Relaxed structures: P213 RuSi(100) on Aea2 Si2CN4(100)

3 cells of RuSi(100) on 2 of Si2CN4(100), with [010] along [001]; the film is strained by +2.9% and −1.2% in the plane and −0.8% along its normal. The learned potential PET-MAD placed the film on the substrate, for up to three pairs of terminations. DFT then relaxed up to 6 Å on each side of the interface, with the rest of the substrate held and the rest of the film rigid, and the same atoms of each slab alone.

The strained slab of P213 RuSi(100) alone (60 Ru and 60 Si atoms), relaxed in r2SCAN+rVV10:
120
Lattice="4.8351 0 0 0 13.9368 0 0 0 35.84" pbc="T T F"
Ru 2.389 0.747 7.081
Si 4.817 1.486 7.125
Ru 2.39 5.392 7.081
Si 4.818 6.132 7.125
Ru 2.39 10.038 7.081
Si 4.818 10.778 7.125
Si 2.397 3.071 7.821
Si 2.397 7.716 7.821
Si 2.397 12.362 7.821
Ru 0.082 3.888 7.98
Ru 0.082 8.534 7.981
Ru 0.082 13.18 7.98
Si 1.514 0.681 9.306
Ru 3.799 1.667 9.302
Si 1.514 5.327 9.306
Ru 3.799 6.313 9.302
Si 1.514 9.973 9.306
Ru 3.799 10.959 9.302
Si 3.984 3.861 10.186
Si 3.984 8.507 10.187
Si 3.983 13.153 10.187
Ru 1.363 2.847 10.316
Ru 1.363 7.492 10.316
Ru 1.363 12.138 10.316
Ru 2.515 0.513 11.55
Ru 2.516 5.159 11.55
Ru 2.515 9.804 11.55
Si 4.757 1.518 11.674
Si 4.757 6.164 11.674
Si 4.757 10.809 11.674
Si 2.332 2.978 12.499
Si 2.332 7.623 12.499
Si 2.332 12.269 12.499
Ru 0.109 3.985 12.634
Ru 0.109 8.631 12.634
Ru 0.109 13.276 12.634
Ru 3.762 1.664 13.877
Ru 3.762 6.31 13.877
Ru 3.762 10.955 13.877
Si 1.544 0.653 14.007
Si 1.544 5.298 14.007
Si 1.544 9.944 14.007
Si 3.959 3.849 14.833
Si 3.959 8.495 14.833
Si 3.959 13.14 14.833
Ru 1.344 2.835 14.964
Ru 1.344 7.481 14.964
Ru 1.344 12.127 14.964
Ru 2.527 0.519 16.207
Ru 2.527 5.165 16.207
Ru 2.527 9.81 16.207
Si 4.746 1.524 16.339
Si 4.746 6.169 16.339
Si 4.746 10.815 16.339
Si 2.332 2.978 17.163
Si 2.332 7.623 17.163
Si 2.332 12.269 17.163
Ru 0.109 3.985 17.298
Ru 0.109 8.631 17.298
Ru 0.109 13.276 17.298
Ru 3.762 1.664 18.54
Ru 3.762 6.31 18.54
Ru 3.762 10.955 18.54
Si 1.544 0.653 18.67
Si 1.544 5.298 18.67
Si 1.544 9.944 18.67
Si 3.959 3.849 19.496
Si 3.959 8.495 19.496
Si 3.959 13.14 19.496
Ru 1.344 2.835 19.627
Ru 1.344 7.481 19.627
Ru 1.344 12.127 19.627
Ru 2.527 0.519 20.87
Ru 2.527 5.165 20.87
Ru 2.527 9.81 20.87
Si 4.746 1.524 21.002
Si 4.746 6.169 21.002
Si 4.746 10.815 21.002
Si 2.332 2.978 21.826
Si 2.332 7.623 21.826
Si 2.332 12.269 21.826
Ru 0.109 3.985 21.961
Ru 0.109 8.631 21.961
Ru 0.109 13.276 21.961
Ru 3.762 1.664 23.203
Ru 3.762 6.31 23.203
Ru 3.762 10.955 23.203
Si 1.544 0.653 23.334
Si 1.544 5.298 23.334
Si 1.544 9.944 23.334
Si 3.952 3.845 24.15
Si 3.952 8.491 24.15
Si 3.952 13.136 24.15
Ru 1.36 2.836 24.287
Ru 1.36 7.481 24.287
Ru 1.36 12.127 24.287
Ru 2.506 0.527 25.526
Ru 2.506 5.173 25.526
Ru 2.506 9.818 25.526
Si 4.723 1.539 25.637
Si 4.723 6.184 25.637
Si 4.723 10.83 25.637
Si 2.349 2.981 26.513
Ru 0.047 3.986 26.515
Si 2.349 7.626 26.513
Ru 0.047 8.632 26.515
Si 2.349 12.272 26.513
Ru 0.047 13.277 26.515
Ru 3.821 1.569 27.858
Ru 3.821 6.214 27.858
Ru 3.821 10.86 27.858
Si 1.514 0.734 27.96
Si 1.514 5.379 27.96
Si 1.514 10.025 27.96
Ru 1.425 3.071 28.714
Si 3.782 3.848 28.68
Ru 1.425 7.716 28.714
Si 3.782 8.494 28.68
Ru 1.425 12.362 28.714
Si 3.782 13.139 28.68
